Relaxed structures: I41/amd HfSiO4(101) on F-43m ScPtSb(110)

2 cells of HfSiO4(101) on 2 of ScPtSb(110), with [010] along [001]; the film is strained by +1.1% and −3.3% in the plane and +0.5% along its normal. The learned potential PET-MAD placed the film on the substrate, for up to three pairs of terminations. DFT then relaxed up to 6 Å on each side of the interface, with the rest of the substrate held and the rest of the film rigid, and the same atoms of each slab alone.

The interface (20 Hf, 80 O, 20 Pt, 20 Sb, 20 Sc and 20 Si atoms), relaxed in r2SCAN+rVV10:
180
Lattice="0 6.3384 0 -8.9639 0 0 0 0 57.6" pbc="T T F"
Sb -6.72 6.236 6.977
Sb -2.238 6.236 6.977
Pt -8.963 1.497 7.339
Pt -4.481 1.497 7.339
Sc -6.72 3.084 7.256
Sc -2.238 3.084 7.256
Sb -4.482 3.183 9.409
Sb 0 3.183 9.409
Pt -6.726 4.739 9.406
Pt -2.244 4.739 9.406
Sc -8.963 6.318 9.389
Sc -4.481 6.318 9.389
Sb -6.723 0 11.641
Sb -2.241 0 11.641
Pt -4.482 1.585 11.641
Pt 0 1.585 11.641
Sc -6.723 3.169 11.641
Sc -2.241 3.169 11.641
Sc -4.482 0 13.882
Sc 0 0 13.882
Sb -4.482 3.169 13.882
Sb 0 3.169 13.882
Pt -6.723 4.754 13.882
Pt -2.241 4.754 13.882
Sb -6.723 0 16.123
Sb -2.241 0 16.123
Pt -4.482 1.585 16.123
Pt 0 1.585 16.123
Sc -6.723 3.169 16.123
Sc -2.241 3.169 16.123
Sc -4.482 0 18.364
Sc 0 0 18.364
Sb -4.482 3.169 18.364
Sb 0 3.169 18.364
Pt -6.723 4.754 18.364
Pt -2.241 4.754 18.364
Sb -6.723 0 20.605
Sb -2.241 0 20.605
Pt -4.482 1.585 20.605
Pt 0 1.585 20.605
Sc -6.723 3.169 20.605
Sc -2.241 3.169 20.605
Sb -4.478 3.156 22.841
Sb -0.007 3.164 22.828
Pt -6.719 4.745 22.832
Pt -2.245 4.757 22.842
Sc -8.958 6.308 22.85
Sc -4.489 6.319 22.86
Pt -0.013 1.524 25.012
Pt -4.483 1.562 25.037
Sc -6.744 3.1 25.046
Sb -2.29 0.032 25.11
Sc -2.248 3.143 25.066
Sb -6.646 6.298 25.134
Pt -6.757 4.458 27.161
Sc -8.85 6.266 27.212
Sb -4.349 3.111 27.31
Sb -0.153 3.146 27.286
Pt -2.267 4.928 27.317
Sc -4.808 6.151 28.322
O -6.326 1.052 29.415
O -8.694 6.228 29.374
O -6.273 5.034 29.674
Hf -1.79 6.082 29.657
Hf -6.115 3.027 29.78
O -2.031 1.694 29.955
O -8.131 2.961 30.249
O -3.879 6.124 30.221
Si -7.252 6.247 30.153
O -1.855 4.24 30.31
Si -2.615 2.928 30.762
O -4.277 3 30.768
Si -8.111 3.012 31.838
Si -3.66 6.154 31.818
O -7.457 6.251 31.758
O -6.481 3.029 31.993
O -2.041 6.237 31.995
O -2.513 2.854 32.417
O -4.513 0.958 32.613
O -8.898 4.198 32.642
O -8.897 1.844 32.672
O -4.39 4.985 32.684
Hf -4.654 2.975 32.985
Hf -0.23 6.186 33.029
Hf -1.209 2.992 34.042
Hf -5.611 6.153 34.105
O -5.988 1.793 34.418
O -5.979 4.18 34.411
O -1.516 4.973 34.422
O -1.473 1.008 34.456
O -7.86 6.158 34.649
O -3.443 2.985 34.697
O -8.34 3.01 35.193
Si -6.727 2.993 35.221
O -3.858 6.179 35.193
Si -2.245 6.162 35.221
Si -3.22 2.994 36.285
O -1.607 2.97 36.314
O -6.089 6.139 36.314
Si -7.701 6.164 36.285
O -6.514 2.993 36.822
O -2.032 6.162 36.822
O -8.431 1.009 37.111
O -3.937 1.817 37.127
O -3.949 4.178 37.111
O -8.419 4.987 37.127
Hf -8.755 2.995 37.429
Hf -4.274 6.164 37.429
Hf -5.248 2.991 38.512
Hf -0.766 6.16 38.512
O -5.591 1 38.809
O -1.085 1.809 38.836
O -1.109 4.17 38.809
O -5.567 4.978 38.836
O -7.489 3.001 39.121
O -3.007 6.17 39.121
O -3.433 3.01 39.629
O -7.915 6.179 39.629
Si -1.82 2.993 39.657
Si -6.302 6.162 39.657
Si -7.277 2.994 40.721
O -5.664 2.97 40.75
O -1.182 6.139 40.75
Si -2.795 6.164 40.721
O -1.608 2.993 41.257
O -6.09 6.162 41.257
O -3.524 1.009 41.546
O -8.006 4.178 41.546
O -7.994 1.817 41.563
O -3.512 4.987 41.563
Hf -3.849 2.995 41.865
Hf -8.331 6.164 41.865
Hf -0.342 2.991 42.948
Hf -4.824 6.16 42.948
O -0.685 1 43.245
O -5.167 4.17 43.245
O -5.142 1.809 43.271
O -0.66 4.978 43.271
O -2.582 3.001 43.556
O -7.064 6.17 43.556
O -7.491 3.01 44.064
Si -5.877 2.993 44.092
O -3.009 6.179 44.064
Si -1.395 6.162 44.092
Si -2.37 2.994 45.156
O -0.757 2.97 45.185
O -5.239 6.139 45.185
Si -6.852 6.164 45.156
O -5.665 2.993 45.693
O -1.183 6.162 45.693
O -7.597 1.01 45.959
O -3.128 1.815 45.958
O -3.115 4.179 45.959
O -7.61 4.984 45.958
Hf -7.883 2.996 46.332
Hf -3.402 6.165 46.332
Hf -4.469 2.994 47.362
Hf -8.951 6.163 47.362
O -4.706 1.007 47.67
O -0.211 1.811 47.678
O -0.224 4.176 47.67
O -4.693 4.98 47.678
O -6.653 2.999 48.119
O -2.171 6.168 48.119
O -2.575 2.987 48.339
O -7.058 6.156 48.339
Si -0.921 2.992 48.506
Si -5.403 6.161 48.506
O -4.803 2.99 49.703
O -0.321 6.159 49.703
Si -6.461 2.992 49.79
Si -1.979 6.161 49.79
O -0.821 2.993 50.073
O -5.303 6.162 50.073
Hf -2.877 2.99 50.353
Hf -7.359 6.16 50.353
O -2.576 1.07 50.597
O -7.061 1.742 50.588
O -7.058 4.239 50.597
O -2.579 4.911 50.588

The strained slab of I41/amd HfSiO4(101) alone (20 Hf, 80 O and 20 Si atoms), relaxed in r2SCAN+rVV10:
120
Lattice="0 6.3384 0 -8.9639 0 0 0 0 34.56" pbc="T T F"
O -6.516 1.024 6.862
O -2.036 1.694 6.86
O -2.034 4.193 6.862
O -6.518 4.863 6.86
Hf -6.207 2.944 7.112
Hf -1.726 6.113 7.112
O -8.265 2.943 7.406
O -3.783 6.112 7.406
Si -2.626 2.943 7.677
Si -7.108 6.113 7.677
O -4.284 2.945 7.773
O -8.766 6.114 7.773
Si -8.159 2.945 8.973
Si -3.678 6.114 8.973
O -6.505 2.946 9.128
O -2.022 6.115 9.128
O -2.416 2.942 9.339
O -6.898 6.111 9.339
O -4.378 0.96 9.804
O -8.853 1.759 9.808
O -8.86 4.13 9.803
O -4.371 4.928 9.808
Hf -4.621 2.944 10.114
Hf -0.139 6.113 10.114
Hf -1.202 2.943 11.144
Hf -5.684 6.112 11.144
O -1.48 0.954 11.51
O -5.972 1.76 11.515
O -5.962 4.123 11.51
O -1.49 4.929 11.515
O -3.397 2.943 11.767
O -7.879 6.112 11.767
Si -6.726 2.946 12.315
O -8.34 2.963 12.287
O -3.858 6.132 12.287
Si -2.244 6.115 12.315
Si -3.219 2.948 13.379
O -1.606 2.923 13.408
Si -7.701 6.117 13.379
O -6.088 6.092 13.408
O -6.514 2.946 13.915
O -2.032 6.115 13.915
O -8.431 0.962 14.204
O -3.937 1.771 14.221
O -3.949 4.131 14.204
O -8.419 4.94 14.221
Hf -8.755 2.948 14.523
Hf -4.273 6.117 14.523
Hf -5.248 2.944 15.606
Hf -0.766 6.114 15.606
O -5.591 0.954 15.903
O -1.084 1.762 15.929
O -1.109 4.123 15.903
O -5.566 4.931 15.929
O -7.488 2.954 16.214
O -3.006 6.123 16.214
O -3.433 2.963 16.722
O -7.915 6.132 16.722
Si -1.82 2.946 16.751
Si -6.302 6.115 16.751
Si -7.276 2.948 17.814
O -5.663 2.923 17.843
Si -2.794 6.117 17.814
O -1.181 6.092 17.843
O -1.607 2.946 18.351
O -6.089 6.115 18.351
O -3.524 0.962 18.64
O -8.006 4.131 18.64
O -7.994 1.771 18.656
O -3.512 4.94 18.656
Hf -3.848 2.948 18.959
Hf -8.33 6.117 18.959
Hf -0.341 2.944 20.042
Hf -4.823 6.114 20.042
O -0.684 0.954 20.338
O -5.166 4.123 20.338
O -5.141 1.762 20.365
O -0.659 4.931 20.365
O -2.582 2.954 20.65
O -7.064 6.123 20.65
Si -5.877 2.946 21.186
O -7.49 2.963 21.158
O -3.008 6.132 21.158
Si -1.395 6.115 21.186
Si -2.37 2.948 22.25
Si -6.852 6.117 22.25
O -0.757 2.923 22.279
O -5.239 6.092 22.279
O -5.664 2.946 22.786
O -1.182 6.115 22.786
O -7.597 0.963 23.052
O -3.128 1.768 23.051
O -3.115 4.132 23.052
O -7.61 4.937 23.051
Hf -7.883 2.949 23.425
Hf -3.401 6.118 23.425
Hf -4.469 2.947 24.456
Hf -8.951 6.116 24.456
O -4.705 0.96 24.764
O -0.21 1.764 24.772
O -0.223 4.13 24.764
O -4.692 4.933 24.772
O -6.653 2.952 25.213
O -2.171 6.121 25.213
O -2.575 2.94 25.433
O -7.057 6.109 25.433
Si -0.921 2.945 25.599
Si -5.403 6.114 25.599
O -4.803 2.943 26.796
O -0.321 6.112 26.796
Si -6.461 2.945 26.884
Si -1.979 6.114 26.884
O -0.821 2.946 27.167
O -5.303 6.115 27.167
Hf -2.876 2.943 27.447
Hf -7.358 6.113 27.447
O -2.576 1.023 27.691
O -7.06 1.695 27.681
O -7.058 4.192 27.691
O -2.578 4.864 27.681
